Relaxed structures from a DFT study of one CO2 molecule in amorphous SiO2

They can include metastable forms, forms that only their symmetry keeps from distorting, and reference structures, such as a clean host or a free molecule. Many lattices were held, and may come from another functional. Learned potentials proposed many of the starting structures, and made any amorphous part.

A cell of the film with one added CO2 (1 C, 74 O and 36 Si atoms), relaxed in r2SCAN+rVV10:
111
Lattice="11.5768 0.2785 -0.1733 0.2785 11.6497 -0.3982 -0.1733 -0.3982 12.0152" pbc="T T T"
Si 1.246 6.968 -0.07
O 2.853 7.267 -0.144
O 5.139 8.784 -0.107
O 0.301 8.296 0.012
Si 11.171 0.345 0.14
Si 5.302 3.083 0.067
Si 0.272 3.015 0.563
Si 3.823 8.282 0.702
O 10.804 10.854 0.681
O 11.449 1.783 0.808
O 4.246 4.098 0.782
O 2.893 9.626 0.773
O 9.391 8.523 0.899
Si 10.857 9.258 0.906
O 1.79 3.249 1.046
O 10.872 4.336 1.104
O 5.79 2.022 1.208
O 1.056 6.246 1.347
Si 3.092 3.702 1.863
O 7.117 7.439 1.963
O 9.381 6.156 2.097
O 4.412 7.633 2.075
Si 8.72 7.619 2.095
O 11.352 9.132 2.449
Si 10.462 5.038 2.483
Si 5.123 1.75 2.684
O 3.665 2.462 2.728
O 2.743 4.935 2.853
Si 1.502 5.978 2.864
Si 5.829 7.82 2.886
O 4.883 0.197 3.08
O 5.995 9.395 3.172
O 9.848 3.891 3.391
O 0.151 5.348 3.499
O 9.092 8.336 3.518
O 1.908 7.333 3.637
O 6.113 2.486 3.72
Si 10.439 9.199 3.794
Si 5.537 10.771 3.844
O 5.869 6.932 4.247
O 9.973 10.685 4.182
O 9.379 1.648 4.51
O 6.762 11.431 4.644
Si 9.445 3.247 4.778
O 11.403 8.572 4.923
O 4.408 10.406 4.934
Si 6.452 3.24 5.098
O 7.96 3.799 5.106
Si 1.398 7.905 5.065
O 5.469 4.505 5.307
Si 9.605 0.367 5.461
O 2.203 9.223 5.482
Si 5.651 6.091 5.622
O 10.477 3.618 5.982
O 1.641 6.688 6.098
Si 3.334 10.177 6.107
O 10.966 0.577 6.306
O 6.341 2.141 6.288
O 4.289 6.649 6.293
Si 6.793 0.59 6.392
O 10.36 6.54 6.414
O 8.389 0.355 6.554
O 6.877 6.223 6.683
O 2.477 -0.012 6.858
Si 2.891 6.332 7.05
C 10.848 7.264 7.191
O 2.806 4.786 7.438
O 3.855 9.507 7.499
O 5.964 -0.001 7.646
Si 10.182 3.788 7.579
O 8.852 4.66 7.677
Si 10.927 0.993 7.874
O 3.213 2.303 7.903
Si 7.795 5.818 7.96
O 11.335 7.991 7.964
Si 2.384 0.941 8.147
O 9.961 2.275 8.146
O 10.665 11.319 8.23
O 7.166 9.425 8.326
O 2.748 7.265 8.362
O 0.826 1.2 8.476
O 11.351 4.491 8.465
O 8.539 7.176 8.475
Si 3.221 3.757 8.605
Si 6.771 10.969 8.609
Si 3.588 8.571 8.807
O 4.633 4.175 9.24
O 6.974 5.185 9.187
O 5.023 8.029 9.306
Si 8.115 8.508 9.282
O 3.003 0.21 9.431
Si 9.577 11.068 9.396
O 7.85 0.067 9.476
O 9.372 9.465 9.683
O 2.13 3.78 9.786
O 5.664 11.087 9.774
Si 0.583 4.136 10.047
O 2.806 9.268 10.044
Si 5.818 4.722 10.185
Si 4.081 0.286 10.612
O 7.271 8.047 10.595
Si 5.714 7.624 10.708
O 0.555 5.596 10.769
O 4.42 1.821 10.913
O 9.874 0.222 11.048
O -0.012 2.957 10.994
O 5.454 6.057 11.018
O 6.222 3.591 11.292
O 1.083 10.755 11.318
Si 2.55 10.113 11.419
O 3.679 11.274 11.517

A cell of the film with one added CO2 (1 C, 74 O and 36 Si atoms), relaxed in r2SCAN+rVV10:
111
Lattice="11.5768 0.2785 -0.1733 0.2785 11.6497 -0.3982 -0.1733 -0.3982 12.0152" pbc="T T T"
O 2.834 7.417 -0.19
Si 1.246 7.038 -0.098
O 5.138 8.875 -0.073
Si 5.252 3.192 0.101
O 0.26 8.332 0.052
Si 11.089 0.389 0.234
Si 0.187 3.052 0.657
Si 3.802 8.388 0.712
O 10.717 10.855 0.724
O 4.124 4.145 0.798
O 2.898 9.746 0.81
O 11.314 1.834 0.913
O 9.37 8.448 0.96
Si 10.801 9.257 0.959
O 10.762 4.393 1.143
O 1.684 3.261 1.198
O 5.75 2.145 1.252
O 1.141 6.267 1.296
Si 3.017 3.755 1.934
O 7.039 7.49 2.01
O 4.353 7.714 2.092
O 9.175 6.071 2.223
Si 8.645 7.591 2.162
Si 10.389 5.073 2.541
O 11.294 9.149 2.504
Si 5.085 1.829 2.719
O 3.629 2.533 2.793
Si 1.485 6.084 2.846
O 2.686 4.999 2.918
Si 5.759 7.889 2.93
O 4.862 0.264 3.081
O 11.633 5.851 3.238
O 5.947 9.463 3.21
O 10.039 3.897 3.558
O 1.884 7.43 3.637
O 9.049 8.305 3.575
O 6.063 2.541 3.776
Si 10.395 9.165 3.863
Si 5.497 10.851 3.862
O 5.783 7.016 4.306
O 9.923 10.642 4.279
O 9.323 1.585 4.493
O 6.714 11.512 4.673
Si 9.424 3.169 4.824
O 4.36 10.502 4.944
O 11.367 8.525 4.976
Si 6.438 3.297 5.138
O 7.963 3.813 5.064
Si 1.39 8.023 5.069
O 5.491 4.584 5.372
O 2.087 9.427 5.403
Si 9.56 0.349 5.513
O 1.211 4.124 5.473
Si 5.689 6.167 5.695
C 0.373 4.856 5.828
O 11.106 5.859 6.019
O 10.356 3.356 6.138
O 1.824 6.9 6.127
Si 3.246 10.312 6.083
O 6.346 2.211 6.342
Si 6.757 0.646 6.434
O 10.901 0.587 6.381
O 4.414 6.717 6.519
O 8.346 0.385 6.605
O 6.984 6.285 6.672
O 2.436 0.134 6.838
Si 2.955 6.482 7.175
O 3.72 9.614 7.48
O 2.753 4.957 7.588
O 5.932 0.05 7.688
Si 10.123 3.707 7.715
O 8.89 4.71 7.712
O 3.122 2.436 7.883
Si 10.885 0.986 7.955
Si 7.843 5.879 7.991
Si 2.344 1.052 8.151
O 9.887 2.223 8.345
O 7.184 9.473 8.336
O 10.67 11.293 8.307
O 0.783 1.228 8.525
O 11.352 4.398 8.525
O 8.595 7.225 8.501
O 2.716 7.404 8.479
Si 6.757 11.008 8.64
Si 3.191 3.847 8.661
Si 3.527 8.748 8.848
O 4.643 4.205 9.24
O 6.978 5.249 9.197
O 4.986 8.264 9.329
Si 8.125 8.546 9.295
O 3.031 0.335 9.41
O 7.836 0.099 9.517
Si 9.555 11.096 9.458
O 9.368 9.495 9.747
O 5.642 11.131 9.802
O 2.138 3.804 9.882
Si 0.579 4.15 10.109
O 2.741 9.449 10.076
Si 5.795 4.817 10.185
Si 4.081 0.382 10.616
O 7.246 8.092 10.588
O 0.545 5.654 10.749
Si 5.672 7.748 10.696
O 4.469 1.906 10.911
O 5.362 6.18 10.93
O 9.826 0.266 11.11
O -0.021 3.001 11.088
O 6.163 3.749 11.367
O 1.036 10.864 11.441
Si 2.517 10.255 11.479
O 3.361 -0.225 11.93

A cell of the film with one added CO2 (1 C, 74 O and 36 Si atoms), relaxed in r2SCAN+rVV10:
111
Lattice="11.4081 0.2231 0.1478 0.2229 12.0445 -0.0939 0.1478 -0.094 12.0392" pbc="T T T"
O 3.115 10.214 0.072
Si 1.759 9.333 0.186
Si 6.144 0.243 0.411
O 10.664 7.319 0.357
O 7.467 11.133 0.428
O 2.187 7.844 0.596
O 3.001 0.719 0.723
Si 7.957 9.627 0.727
O 9.573 9.748 0.67
O 8.202 3.883 0.788
Si 1.977 6.356 1.179
O 0.742 9.858 1.329
O 10.712 1.439 1.465
O 5.401 0.46 1.823
Si 10.569 7 1.942
Si 10.61 9.884 1.927
Si 3.821 0.731 2.118
Si 8.226 4.786 2.132
O 0.626 6.144 2.079
O 3.139 5.925 2.193
O 9.35 5.964 2.177
O 7.623 9.144 2.238
O 6.735 5.418 2.269
O 10.446 8.44 2.703
O 10.287 11.218 2.786
Si 10.14 0.804 2.862
O 3.791 2.089 3.004
O 3.634 11.518 2.971
O 8.585 1.282 3.059
O 5.735 7.66 3.251
O 8.531 3.834 3.4
Si 6.046 6.096 3.565
Si 6.711 8.922 3.554
Si 3.157 5.847 3.8
O 5.908 10.285 3.764
Si 7.88 2.458 3.944
O 6.264 2.612 3.886
O 11.128 1.344 4.038
O 4.689 5.426 4.103
Si 4.672 11.196 4.196
Si 4.786 2.105 4.322
O 2.745 7.313 4.385
O 2.248 4.703 4.499
O 7.096 5.958 4.785
O 4.97 0.579 4.852
O 7.512 8.53 4.928
O 0.31 7.213 5.342
O 3.839 10.412 5.305
Si 0.405 1.165 5.372
O 8.27 2.17 5.472
O 4.004 2.947 5.455
O 1.546 11.895 5.484
O 1.351 2.48 5.578
Si 1.818 7.733 5.646
Si 2.526 3.602 5.67
Si 7.633 7.124 5.761
O 1.663 9.308 5.944
O 9.179 6.781 6.021
Si 2.457 10.697 6.071
O 10.003 3.882 6.529
O 10.561 1.366 6.582
Si 10.605 7.189 6.618
Si 9.311 2.411 6.657
O 2.436 7.049 6.967
O 2.571 4.397 7.098
O 6.762 7.078 7.137
O 6.464 10.495 7.317
O 10.383 8.554 7.475
O 11.176 5.976 7.552
O 2.954 11.098 7.561
Si 10.523 4.555 7.915
Si 2.94 5.805 7.854
O 8.437 2.451 8.041
O 6.734 4.595 8.147
O 4.533 5.966 8.066
C 5.845 9.92 8.122
Si 6.116 6.098 8.281
O 1.817 1.404 8.525
O 11.454 3.485 8.673
O 9.22 4.809 8.847
Si 2.257 11.886 8.768
Si 7.946 3.79 8.854
O 5.226 9.342 8.931
Si 9.916 8.666 9.009
O 0.809 11.228 8.973
O 8.357 8.301 9.216
O 2.219 5.938 9.302
Si 1.064 2.463 9.486
O 10.157 10.106 9.661
O 6.455 6.69 9.78
O 10.806 7.599 9.825
O 2.123 3.508 10.092
O 3.114 11.814 10.115
Si 11.493 10.688 10.335
O 7.514 3.419 10.352
Si 1.655 4.998 10.484
Si 7.718 7.451 10.452
O 0.44 1.76 10.811
O 11.419 5.292 10.754
O 1.1 9.36 10.814
O 8.815 6.358 10.997
Si 10.432 6.559 10.985
O 5.378 11.653 11.319
O 9.352 1.853 11.38
Si 3.775 11.543 11.533
O 11.081 11.72 11.489
Si 8.015 2.682 11.693
O 7.461 8.484 11.691
Si 10.746 1.248 11.884
O 2.238 5.304 11.938
O 6.889 1.592 12.071

A cell of the film with one added CO2 (1 C, 74 O and 36 Si atoms), relaxed in r2SCAN+rVV10:
111
Lattice="11.4081 0.2231 0.1478 0.2229 12.0445 -0.0939 0.1478 -0.094 12.0392" pbc="T T T"
O 3.112 10.219 0.086
Si 1.76 9.33 0.197
Si 6.133 0.24 0.423
O 10.653 7.312 0.361
O 7.459 11.133 0.442
O 2.196 7.842 0.606
O 2.988 0.732 0.724
Si 7.954 9.626 0.726
O 9.57 9.75 0.673
O 8.217 3.868 0.795
Si 1.976 6.353 1.185
O 0.739 9.848 1.336
O 10.709 1.433 1.47
O 5.383 0.456 1.833
Si 10.564 6.995 1.946
Si 10.605 9.879 1.931
Si 3.805 0.74 2.12
Si 8.23 4.774 2.137
O 0.624 6.146 2.084
O 3.136 5.914 2.2
O 9.351 5.954 2.185
O 7.618 9.134 2.234
O 6.736 5.401 2.264
O 10.437 8.436 2.707
O 10.286 11.213 2.792
Si 10.139 0.798 2.868
O 3.783 2.098 3.005
O 3.607 11.531 2.975
O 8.583 1.274 3.066
O 5.728 7.648 3.235
O 8.531 3.825 3.41
Si 6.695 8.916 3.544
Si 6.047 6.087 3.557
O 5.884 10.278 3.733
Si 3.161 5.835 3.807
Si 7.875 2.45 3.948
O 6.26 2.61 3.884
O 11.127 1.337 4.045
O 4.695 5.412 4.101
Si 4.659 11.196 4.183
Si 4.781 2.107 4.32
O 2.754 7.302 4.395
O 2.25 4.694 4.507
O 4.971 0.576 4.846
O 7.105 5.962 4.77
O 7.483 8.536 4.928
O 0.314 7.207 5.339
O 3.841 10.421 5.307
Si 0.4 1.157 5.382
O 8.247 2.151 5.482
O 4.001 2.938 5.46
O 1.54 11.887 5.5
O 1.346 2.472 5.586
Si 2.523 3.592 5.68
Si 1.822 7.724 5.651
Si 7.624 7.129 5.756
O 1.675 9.299 5.949
O 9.176 6.804 6.01
Si 2.461 10.692 6.081
O 9.98 3.871 6.532
O 10.549 1.359 6.586
Si 10.604 7.191 6.614
Si 9.296 2.398 6.662
O 2.426 7.038 6.976
O 2.567 4.387 7.107
O 6.759 7.053 7.129
O 6.898 11.524 7.191
O 11.159 5.967 7.545
O 10.406 8.553 7.479
O 2.961 11.09 7.57
C 5.979 0.327 7.687
Si 10.511 4.547 7.914
Si 2.933 5.794 7.862
O 8.412 2.433 8.043
O 5.285 1.175 8.099
O 4.524 5.965 8.075
O 6.72 4.588 8.169
Si 6.109 6.096 8.281
O 1.808 1.4 8.525
O 11.45 3.483 8.668
Si 2.26 11.886 8.769
Si 7.932 3.776 8.864
O 9.21 4.79 8.852
Si 9.929 8.658 9.011
O 0.813 11.22 8.973
O 8.375 8.285 9.205
O 2.21 5.929 9.308
Si 1.056 2.459 9.486
O 10.167 10.094 9.673
O 6.439 6.719 9.772
O 10.814 7.587 9.83
O 2.114 3.501 10.099
O 3.104 11.81 10.123
Si 11.505 10.679 10.339
O 7.513 3.402 10.364
Si 7.721 7.455 10.443
Si 1.646 4.99 10.492
O 0.424 1.76 10.809
O 11.41 5.28 10.764
O 1.112 9.351 10.819
O 8.807 6.353 10.994
Si 10.425 6.551 10.988
O 5.369 11.651 11.329
O 9.337 1.819 11.388
Si 3.765 11.551 11.542
O 11.1 11.71 11.498
Si 8.013 2.667 11.705
O 7.465 8.491 11.68
Si 10.743 1.236 11.889
O 2.231 5.302 11.944
O 6.878 1.591 12.092

A cell of the film with one added CO2 (1 C, 74 O and 36 Si atoms), relaxed in r2SCAN+rVV10:
111
Lattice="11.4081 0.2231 0.1478 0.2229 12.0445 -0.0939 0.1478 -0.094 12.0392" pbc="T T T"
O 3.105 10.213 0.077
Si 1.756 9.32 0.182
O 10.653 7.312 0.341
Si 6.121 0.244 0.407
O 7.444 11.135 0.442
O 2.195 7.833 0.588
O 2.964 0.727 0.721
Si 7.945 9.63 0.708
O 9.562 9.75 0.656
O 8.225 3.873 0.76
Si 1.976 6.345 1.168
O 0.731 9.836 1.318
O 10.715 1.425 1.455
O 5.366 0.448 1.819
Si 10.562 6.992 1.926
Si 10.598 9.873 1.915
Si 3.792 0.735 2.112
Si 8.231 4.769 2.107
O 0.621 6.141 2.064
O 6.735 5.394 2.236
O 3.135 5.904 2.182
O 9.349 5.951 2.161
O 7.611 9.12 2.211
O 10.429 8.43 2.689
O 10.285 11.206 2.778
Si 10.141 0.79 2.852
O 8.585 1.267 3.045
O 3.778 2.094 2.998
O 3.593 11.527 2.969
O 5.724 7.635 3.214
O 8.533 3.819 3.377
Si 6.051 6.075 3.532
Si 6.688 8.907 3.52
O 5.872 10.265 3.71
Si 3.167 5.825 3.788
Si 7.878 2.445 3.922
O 6.263 2.606 3.864
O 11.13 1.329 4.028
O 4.7 5.398 4.08
Si 4.655 11.189 4.168
Si 4.788 2.096 4.305
O 2.763 7.291 4.377
O 2.257 4.684 4.49
O 7.113 5.953 4.743
O 4.98 0.565 4.822
O 7.476 8.531 4.906
O 0.32 7.199 5.314
O 3.845 10.415 5.299
Si 0.408 1.149 5.362
O 8.262 2.158 5.454
O 4.013 2.928 5.452
O 1.542 11.876 5.484
O 1.358 2.461 5.564
Si 1.828 7.714 5.631
Si 2.532 3.582 5.661
Si 7.626 7.122 5.73
O 1.678 9.289 5.931
O 9.179 6.806 5.988
Si 2.462 10.683 6.068
O 9.989 3.875 6.508
O 10.563 1.363 6.57
Si 9.308 2.4 6.632
Si 10.61 7.188 6.588
O 2.428 7.027 6.957
O 2.572 4.375 7.09
O 6.76 7.042 7.103
O 8.418 11.399 7.395
O 11.163 5.967 7.523
O 10.417 8.549 7.457
O 2.947 11.077 7.563
Si 2.935 5.783 7.844
Si 10.516 4.547 7.892
O 8.431 2.435 8.02
O 4.527 5.953 8.057
O 6.726 4.58 8.153
Si 6.113 6.088 8.259
O 1.805 1.391 8.511
C 8.046 11.703 8.461
O 11.454 3.481 8.647
Si 7.943 3.772 8.846
O 9.216 4.791 8.832
Si 2.245 11.875 8.758
Si 9.937 8.646 8.987
O 0.794 11.216 8.957
O 8.376 8.29 9.177
O 2.211 5.916 9.29
Si 1.05 2.452 9.469
O 7.666 12.004 9.523
O 6.442 6.722 9.745
O 10.164 10.082 9.658
O 10.817 7.577 9.808
O 2.111 3.489 10.086
O 3.079 11.806 10.12
O 7.517 3.385 10.339
Si 11.503 10.67 10.329
Si 7.721 7.461 10.418
Si 1.645 4.98 10.475
O 11.409 5.273 10.748
O 0.408 1.753 10.786
O 1.11 9.341 10.801
O 8.805 6.358 10.97
Si 10.425 6.546 10.97
O 5.347 11.658 11.324
O 9.326 1.799 11.382
Si 3.748 11.55 11.537
O 11.098 11.7 11.486
O 7.462 8.5 11.649
Si 8.006 2.655 11.689
Si 10.737 1.227 11.876
O 2.231 5.294 11.926
O 6.859 1.608 12.109

A cell of the film with one added CO2 (1 C, 74 O and 36 Si atoms), relaxed in r2SCAN+rVV10:
111
Lattice="11.4081 0.2231 0.1478 0.2229 12.0445 -0.0939 0.1478 -0.094 12.0392" pbc="T T T"
O 3.117 10.213 0.076
Si 1.762 9.329 0.193
Si 6.147 0.241 0.412
O 10.65 7.307 0.355
O 7.482 11.142 0.432
O 2.193 7.84 0.602
O 3.007 0.725 0.711
Si 7.963 9.632 0.72
O 9.579 9.744 0.67
O 8.215 3.872 0.787
Si 1.976 6.35 1.18
O 0.745 9.85 1.336
O 10.706 1.432 1.466
O 5.404 0.462 1.824
Si 10.563 6.991 1.941
Si 10.612 9.877 1.93
Si 3.823 0.73 2.109
Si 8.226 4.774 2.132
O 0.622 6.139 2.076
O 3.136 5.912 2.194
O 9.347 5.954 2.183
O 7.617 9.144 2.227
O 6.731 5.404 2.255
O 10.441 8.432 2.702
O 10.287 11.211 2.79
Si 10.136 0.796 2.864
O 3.633 11.509 2.948
O 3.785 2.081 3.006
O 8.578 1.269 3.06
O 5.736 7.652 3.238
O 8.522 3.822 3.403
Si 6.708 8.916 3.544
Si 6.047 6.087 3.551
Si 3.159 5.836 3.801
O 5.908 10.279 3.77
Si 7.874 2.444 3.946
O 6.258 2.594 3.89
O 11.12 1.344 4.039
O 4.694 5.417 4.098
Si 4.654 11.18 4.183
Si 4.779 2.089 4.325
O 2.752 7.303 4.386
O 2.252 4.692 4.502
O 7.108 5.955 4.761
O 4.958 0.559 4.853
O 7.51 8.53 4.924
O 0.315 7.191 5.327
O 3.805 10.388 5.267
Si 0.398 1.155 5.373
O 8.259 2.151 5.475
O 4.002 2.931 5.459
O 1.535 11.882 5.475
O 1.349 2.469 5.58
Si 1.818 7.721 5.643
Si 2.524 3.589 5.673
Si 7.637 7.114 5.747
O 9.184 6.779 6.005
O 1.649 9.292 5.95
Si 2.445 10.683 6.064
O 9.99 3.863 6.528
O 10.56 1.357 6.586
Si 10.612 7.175 6.607
Si 9.302 2.389 6.661
O 8.448 11.185 6.867
O 2.429 7.035 6.966
C 7.343 10.83 7.011
O 2.573 4.384 7.101
O 6.77 7.056 7.118
O 6.239 10.477 7.161
O 11.174 5.958 7.54
O 10.405 8.54 7.466
O 2.947 11.089 7.547
Si 10.522 4.538 7.908
Si 2.938 5.794 7.853
O 8.421 2.439 8.042
O 4.531 5.965 8.062
O 6.729 4.595 8.164
Si 6.115 6.102 8.271
O 1.827 1.399 8.527
O 11.456 3.473 8.668
O 9.222 4.796 8.845
Si 2.269 11.879 8.759
Si 7.945 3.783 8.856
Si 9.937 8.66 8.999
O 0.819 11.227 8.979
O 8.375 8.305 9.193
O 2.219 5.927 9.301
Si 1.064 2.453 9.486
O 10.174 10.096 9.658
O 6.441 6.734 9.759
O 10.816 7.59 9.822
O 2.118 3.5 10.096
O 3.127 11.799 10.107
Si 11.506 10.682 10.337
O 7.518 3.415 10.356
Si 7.723 7.468 10.431
Si 1.649 4.99 10.484
O 0.434 1.753 10.809
O 11.413 5.282 10.753
O 1.108 9.351 10.819
O 8.806 6.362 10.977
Si 10.426 6.552 10.978
O 5.384 11.636 11.326
O 9.345 1.831 11.379
Si 3.78 11.54 11.53
O 11.09 11.709 11.495
Si 8.017 2.673 11.694
O 7.47 8.5 11.671
Si 10.745 1.236 11.885
O 2.232 5.302 11.937
O 6.881 1.594 12.069

A cell of the film with one added CO2 (1 C, 74 O and 36 Si atoms), relaxed in r2SCAN+rVV10:
111
Lattice="11.4081 0.2231 0.1478 0.2229 12.0445 -0.0939 0.1478 -0.094 12.0392" pbc="T T T"
O 4.85 7.103 0.062
O 3.072 10.222 0.179
Si 1.721 9.329 0.257
Si 6.12 0.214 0.409
O 10.68 7.31 0.359
O 7.454 11.113 0.418
O 2.994 0.738 0.738
O 2.143 7.843 0.692
Si 7.947 9.601 0.679
O 9.562 9.728 0.675
O 8.195 3.832 0.771
Si 1.959 6.329 1.225
O 0.698 9.86 1.384
O 10.69 1.391 1.475
O 5.396 0.452 1.83
Si 10.549 6.97 1.938
Si 10.566 9.856 1.957
Si 3.819 0.737 2.131
Si 8.216 4.745 2.106
O 9.326 5.935 2.136
O 0.594 6.096 2.096
O 6.719 5.361 2.235
O 3.112 5.868 2.231
O 7.57 9.074 2.164
O 10.406 8.402 2.713
O 10.226 11.181 2.821
Si 10.122 0.764 2.878
O 3.804 2.09 3.023
O 3.62 11.524 2.979
O 8.573 1.258 3.071
O 5.71 7.605 3.235
O 8.544 3.81 3.382
Si 6.052 6.046 3.537
Si 6.684 8.875 3.503
O 5.885 10.241 3.709
Si 3.181 5.792 3.832
Si 7.888 2.447 3.949
O 6.275 2.613 3.904
O 11.131 1.293 4.043
O 4.716 5.357 4.106
Si 4.677 11.174 4.178
Si 4.806 2.082 4.336
O 2.806 7.265 4.421
O 2.268 4.657 4.539
O 7.147 5.931 4.722
O 5.015 0.546 4.829
O 7.508 8.508 4.873
O 0.358 7.171 5.322
O 3.866 10.405 5.311
Si 0.417 1.11 5.374
O 8.287 2.157 5.476
O 4.02 2.89 5.49
O 1.552 11.838 5.491
O 1.367 2.422 5.586
Si 2.54 3.543 5.698
Si 7.655 7.104 5.706
Si 1.861 7.686 5.666
O 9.207 6.802 5.989
O 1.715 9.259 5.968
Si 2.486 10.661 6.09
O 10.034 3.84 6.532
O 10.573 1.318 6.584
Si 10.643 7.165 6.592
Si 9.336 2.374 6.658
O 2.446 6.987 6.993
O 2.584 4.331 7.129
O 6.769 7.018 7.067
O 11.184 5.945 7.533
O 10.48 8.532 7.46
O 2.963 11.071 7.581
Si 10.548 4.524 7.914
Si 2.962 5.743 7.87
O 8.469 2.403 8.045
O 6.769 4.542 8.101
O 4.56 5.901 8.064
Si 6.15 6.045 8.219
O 1.814 1.362 8.562
O 11.492 3.474 8.684
Si 7.969 3.747 8.841
O 9.241 4.768 8.846
Si 2.252 11.84 8.789
Si 9.987 8.612 8.986
O 0.806 11.17 8.978
O 8.436 8.205 9.129
O 2.251 5.867 9.321
Si 1.067 2.429 9.516
O 6.517 6.653 9.708
O 10.17 10.041 9.68
O 10.87 7.549 9.818
O 2.132 3.452 10.156
O 3.069 11.756 10.16
O 7.515 3.386 10.334
O 4.097 8.166 10.28
Si 7.783 7.412 10.386
Si 11.497 10.645 10.354
Si 1.674 4.953 10.515
O 0.404 1.737 10.825
O 11.441 5.249 10.788
O 1.098 9.332 10.866
O 8.852 6.329 10.986
Si 10.469 6.531 10.989
C 4.549 7.584 11.189
O 9.315 1.781 11.385
O 5.341 11.593 11.351
O 11.075 11.683 11.495
O 7.503 8.492 11.58
Si 3.739 11.524 11.579
Si 7.992 2.636 11.677
Si 10.72 1.206 11.894
O 6.843 1.564 12.038
O 2.26 5.322 11.953

A cell of the film with one added CO2 (1 C, 74 O and 36 Si atoms), relaxed in r2SCAN+rVV10:
111
Lattice="11.4081 0.2231 0.1478 0.2229 12.0445 -0.0939 0.1478 -0.094 12.0392" pbc="T T T"
O 3.102 10.275 0.061
C 4.852 4.662 0.168
Si 1.735 9.412 0.171
O 10.646 7.343 0.338
Si 6.171 0.283 0.398
O 4.768 3.552 0.525
O 7.405 11.115 0.519
O 2.139 7.913 0.584
O 9.551 9.778 0.642
O 3.001 0.791 0.675
Si 7.936 9.619 0.727
O 8.124 3.946 0.767
Si 1.934 6.423 1.164
O 0.715 9.943 1.307
O 10.695 1.493 1.432
O 5.424 0.671 1.771
Si 10.539 7.052 1.926
Si 10.584 9.942 1.899
Si 3.833 0.835 2.065
Si 8.187 4.848 2.11
O 0.595 6.2 2.079
O 6.697 5.489 2.248
O 3.103 5.957 2.163
O 9.314 6.022 2.157
O 7.629 9.089 2.228
O 10.434 8.499 2.679
Si 10.112 0.862 2.827
O 10.242 11.277 2.752
O 3.696 11.567 2.87
O 8.56 1.349 3.026
O 3.738 2.144 3.018
O 5.689 7.715 3.283
O 8.496 3.895 3.374
Si 6.709 8.953 3.548
Si 6.016 6.148 3.559
O 5.944 10.345 3.733
Si 3.129 5.874 3.772
Si 7.851 2.516 3.92
O 6.235 2.674 3.882
O 11.103 1.396 4.004
O 4.662 5.452 4.071
Si 4.681 11.244 4.132
Si 4.758 2.153 4.315
O 2.724 7.341 4.351
O 2.226 4.728 4.474
O 4.96 0.621 4.824
O 7.085 5.995 4.756
O 7.522 8.567 4.915
O 3.815 10.457 5.214
Si 0.382 1.201 5.338
O 0.306 7.217 5.327
O 8.257 2.225 5.445
O 1.53 11.932 5.428
O 3.981 2.983 5.462
O 1.325 2.516 5.566
Si 1.806 7.767 5.615
Si 2.5 3.638 5.658
Si 7.636 7.153 5.735
O 1.649 9.346 5.889
O 9.178 6.79 6
Si 2.447 10.735 6.01
O 10.538 1.384 6.549
O 10.011 3.9 6.532
Si 9.297 2.44 6.637
Si 10.602 7.195 6.606
O 2.438 7.103 6.939
O 2.538 4.449 7.079
O 6.754 7.109 7.094
O 10.39 8.569 7.446
O 2.935 11.126 7.503
O 11.168 5.991 7.557
Si 2.93 5.854 7.828
Si 10.533 4.56 7.924
O 8.411 2.475 8.015
O 4.525 5.994 8.033
O 6.733 4.639 8.117
Si 6.11 6.141 8.236
O 1.907 1.466 8.505
O 11.469 3.487 8.677
Si 2.295 11.934 8.728
Si 7.93 3.817 8.83
O 9.223 4.808 8.848
Si 9.928 8.72 8.979
O 0.822 11.341 8.963
O 8.374 8.361 9.193
O 2.216 6.012 9.279
Si 1.126 2.499 9.473
O 10.176 10.178 9.58
O 6.45 6.777 9.708
O 10.815 7.672 9.822
O 2.149 3.59 10.064
O 3.168 11.815 10.063
O 7.463 3.462 10.326
Si 11.477 10.785 10.296
Si 7.714 7.503 10.408
Si 1.637 5.068 10.45
O 11.403 5.342 10.697
O 0.57 1.76 10.812
O 1.079 9.466 10.8
O 8.804 6.4 10.948
Si 10.419 6.609 10.953
O 9.494 2.12 11.296
O 5.392 11.692 11.326
O 10.982 11.812 11.427
Si 3.785 11.595 11.51
Si 8.059 2.745 11.644
O 7.445 8.509 11.663
Si 10.784 1.341 11.845
O 5.093 5.67 11.836
O 2.178 5.368 11.923
O 7.083 1.515 11.972
